Relaxed structures from a DFT study of these cases:
- Mg (P63/mmc)
- pseudomorphic Mg on Mo(100)

They can include metastable forms and reference structures, such as a clean host or a free molecule. Learned potentials proposed many of the starting structures, and made any amorphous part.

Whole layers (MgMo10, net moment 0.9 μB), relaxed in r2SCAN+rVV10 with the first 2 atoms held:
11
Lattice="3.1433 0 0 0 3.1433 0 0 0 36.1" pbc="T T F"
Mo 0 0 2
Mo 1.572 1.572 3.572
Mo 0 0 5.135
Mo 1.571 1.571 6.699
Mo 3.143 3.143 8.286
Mo 1.571 1.571 9.831
Mo 3.142 3.142 11.438
Mo 1.571 1.571 12.977
Mo 3.142 3.142 14.581
Mo 1.57 1.57 16.033
Mg 3.142 3.142 17.819

Whole layers (MgMo10), relaxed in PBEsol with the first 2 atoms held:
11
Lattice="3.1296 0 0 0 3.1296 0 0 0 35.9426" pbc="T T F"
Mo 0 0 1.991
Mo 1.565 1.565 3.556
Mo 0 0 5.107
Mo 1.565 1.565 6.667
Mo 0 0 8.244
Mo 1.565 1.565 9.78
Mo 0 0 11.384
Mo 1.565 1.565 12.916
Mo 0 0 14.509
Mo 1.565 1.565 15.957
Mg 0 0 17.743

Whole layers (MgMo10), relaxed in rev-vdW-DF2 with the first 2 atoms held:
11
Lattice="3.1486 0 0 0 3.1486 0 0 0 36.161" pbc="T T F"
Mo 0 0 2.003
Mo 1.574 1.574 3.578
Mo 0 0 5.143
Mo 1.574 1.574 6.708
Mo 0 0 8.298
Mo 1.574 1.574 9.84
Mo 0 0 11.457
Mo 1.574 1.574 12.994
Mo 0 0 14.601
Mo 1.574 1.574 16.059
Mg 0 0 17.851

Whole layers (MgMo10), relaxed in RPBE with the first 2 atoms held:
11
Lattice="3.1749 0 0 0 3.1749 0 0 0 36.4628" pbc="T T F"
Mo 0 0 2.02
Mo 1.587 1.587 3.608
Mo 0 0 5.187
Mo 1.587 1.587 6.764
Mo 0 0 8.367
Mo 1.587 1.587 9.924
Mo 0 0 11.551
Mo 1.587 1.587 13.102
Mo 0 0 14.724
Mo 1.587 1.587 16.19
Mg 0 0 18.01

Whole layers (Mg2Mo10, net moment 0.9 μB), relaxed in r2SCAN+rVV10 with the first 2 atoms held:
12
Lattice="3.1433 0 0 0 3.1433 0 0 0 36.1" pbc="T T F"
Mo 0 0 2
Mo 1.572 1.572 3.572
Mo 0 0 5.132
Mo 1.571 1.571 6.699
Mo 0 0 8.287
Mo 1.571 1.571 9.834
Mo 0 0 11.436
Mo 1.571 1.571 12.979
Mo 0 0 14.59
Mo 1.571 1.571 16.029
Mg 3.143 3.143 17.832
Mg 1.571 1.571 19.969

Whole layers (Mg2Mo10), relaxed in PBEsol with the first 2 atoms held:
12
Lattice="3.1296 0 0 0 3.1296 0 0 0 35.9426" pbc="T T F"
Mo 0 0 1.991
Mo 1.565 1.565 3.556
Mo 0 0 5.105
Mo 1.565 1.565 6.667
Mo 0 0 8.246
Mo 1.565 1.565 9.786
Mo 0 0 11.381
Mo 1.565 1.565 12.921
Mo 0 0 14.52
Mo 1.565 1.565 15.956
Mg 0 0 17.765
Mg 1.564 1.564 19.933

Whole layers (Mg2Mo10), relaxed in rev-vdW-DF2 with the first 2 atoms held:
12
Lattice="3.1486 0 0 0 3.1486 0 0 0 36.161" pbc="T T F"
Mo 0 0 2.003
Mo 1.574 1.574 3.578
Mo 0 0 5.14
Mo 1.574 1.574 6.709
Mo 0 0 8.299
Mo 1.574 1.574 9.846
Mo 0 0 11.454
Mo 1.574 1.574 12.999
Mo 0 0 14.611
Mo 1.574 1.574 16.057
Mg 0 0 17.871
Mg 1.574 1.574 20.057

Whole layers (Mg2Mo10), relaxed in RPBE with the first 2 atoms held:
12
Lattice="3.1749 0 0 0 3.1749 0 0 0 36.4628" pbc="T T F"
Mo 0 0 2.02
Mo 1.587 1.587 3.608
Mo 0 0 5.184
Mo 1.588 1.588 6.765
Mo 0.001 0.001 8.369
Mo 1.588 1.588 9.929
Mo 0.001 0.001 11.55
Mo 1.588 1.588 13.107
Mo 0.001 0.001 14.735
Mo 1.589 1.589 16.187
Mg 0.001 0.001 18.039
Mg 1.589 1.589 20.259

Whole layers (Mg3Mo10, net moment 1 μB), relaxed in r2SCAN+rVV10 with the first 2 atoms held:
13
Lattice="3.1433 0 0 0 3.1433 0 0 0 36.1" pbc="T T F"
Mo 0 0 2
Mo 1.572 1.572 3.572
Mo 0 0 5.132
Mo 1.572 1.572 6.699
Mo 0 0 8.288
Mo 1.572 1.572 9.839
Mo 0 0 11.437
Mo 1.572 1.572 12.982
Mo 0 0 14.591
Mo 1.572 1.572 16.028
Mg 0 0 17.825
Mg 1.572 1.572 19.967
Mg 0 0 22.169

Whole layers (Mg3Mo10), relaxed in PBEsol with the first 2 atoms held:
13
Lattice="3.1296 0 0 0 3.1296 0 0 0 35.9426" pbc="T T F"
Mo 0 0 1.991
Mo 1.565 1.565 3.556
Mo 0 0 5.105
Mo 1.565 1.565 6.668
Mo 0 0 8.246
Mo 1.565 1.565 9.79
Mo 0 0 11.382
Mo 1.565 1.565 12.923
Mo 0 0 14.521
Mo 1.565 1.565 15.956
Mg 0 0 17.761
Mg 1.565 1.565 19.941
Mg 0 0 22.167

Whole layers (Mg3Mo10), relaxed in rev-vdW-DF2 with the first 2 atoms held:
13
Lattice="3.1486 0 0 0 3.1486 0 0 0 36.161" pbc="T T F"
Mo 0 0 2.003
Mo 1.574 1.574 3.578
Mo 0 0 5.14
Mo 1.574 1.574 6.709
Mo 0 0 8.3
Mo 1.574 1.574 9.849
Mo 0 0 11.455
Mo 1.574 1.574 13.001
Mo 0 0 14.612
Mo 1.574 1.574 16.057
Mg 0 0 17.868
Mg 1.574 1.574 20.054
Mg 0 0 22.301

Whole layers (Mg3Mo10), relaxed in RPBE with the first 2 atoms held:
13
Lattice="3.1749 0 0 0 3.1749 0 0 0 36.4628" pbc="T T F"
Mo 0 0 2.02
Mo 1.587 1.587 3.608
Mo 0 0 5.184
Mo 1.588 1.588 6.765
Mo 0 0 8.368
Mo 1.588 1.588 9.932
Mo 0 0 11.549
Mo 1.588 1.588 13.107
Mo 0 0 14.734
Mo 1.588 1.588 16.185
Mg 0 0 18.035
Mg 1.588 1.588 20.269
Mg 0 0 22.541

Whole layers (MgMo10, net moment 3.6 μB), relaxed in r2SCAN+rVV10 with the first 2 atoms held:
11
Lattice="3.1433 0 0 0 3.1433 0 0 0 36.1" pbc="T T F"
Mo 0 0 2
Mo 1.572 1.572 3.572
Mo 0 0 5.119
Mo 1.572 1.572 6.708
Mo 0 0 8.268
Mo 1.571 1.571 9.852
Mo 0 0 11.404
Mo 1.572 1.572 13.016
Mo 0 0 14.448
Mg 1.572 1.572 16.238
Mo 0 0 18.012

Whole layers (MgMo10), relaxed in PBEsol with the first 2 atoms held:
11
Lattice="3.1296 0 0 0 3.1296 0 0 0 35.9426" pbc="T T F"
Mo 0 0 1.991
Mo 1.565 1.565 3.556
Mo 0 0 5.093
Mo 1.565 1.565 6.678
Mo 0 0 8.227
Mo 1.565 1.565 9.804
Mo 0 0 11.351
Mo 1.565 1.565 12.957
Mo 0 0 14.384
Mg 1.565 1.565 16.168
Mo 0 0 17.902

Whole layers (MgMo10), relaxed in rev-vdW-DF2 with the first 2 atoms held:
11
Lattice="3.1486 0 0 0 3.1486 0 0 0 36.161" pbc="T T F"
Mo 0 0 2.003
Mo 1.574 1.574 3.578
Mo 0 0 5.126
Mo 1.574 1.574 6.721
Mo 0 0 8.278
Mo 1.574 1.574 9.866
Mo 0 0 11.421
Mo 1.574 1.574 13.039
Mo 0 0 14.475
Mg 1.574 1.574 16.264
Mo 0 0 18.004

Whole layers (MgMo10), relaxed in RPBE with the first 2 atoms held:
11
Lattice="3.1749 0 0 0 3.1749 0 0 0 36.4628" pbc="T T F"
Mo 0 0 2.02
Mo 1.587 1.587 3.608
Mo 0 0 5.17
Mo 1.587 1.587 6.776
Mo 0 0 8.348
Mo 1.587 1.587 9.948
Mo 0 0 11.514
Mo 1.587 1.587 13.149
Mo 0 0 14.589
Mg 1.587 1.587 16.43
Mo 0 0 18.212
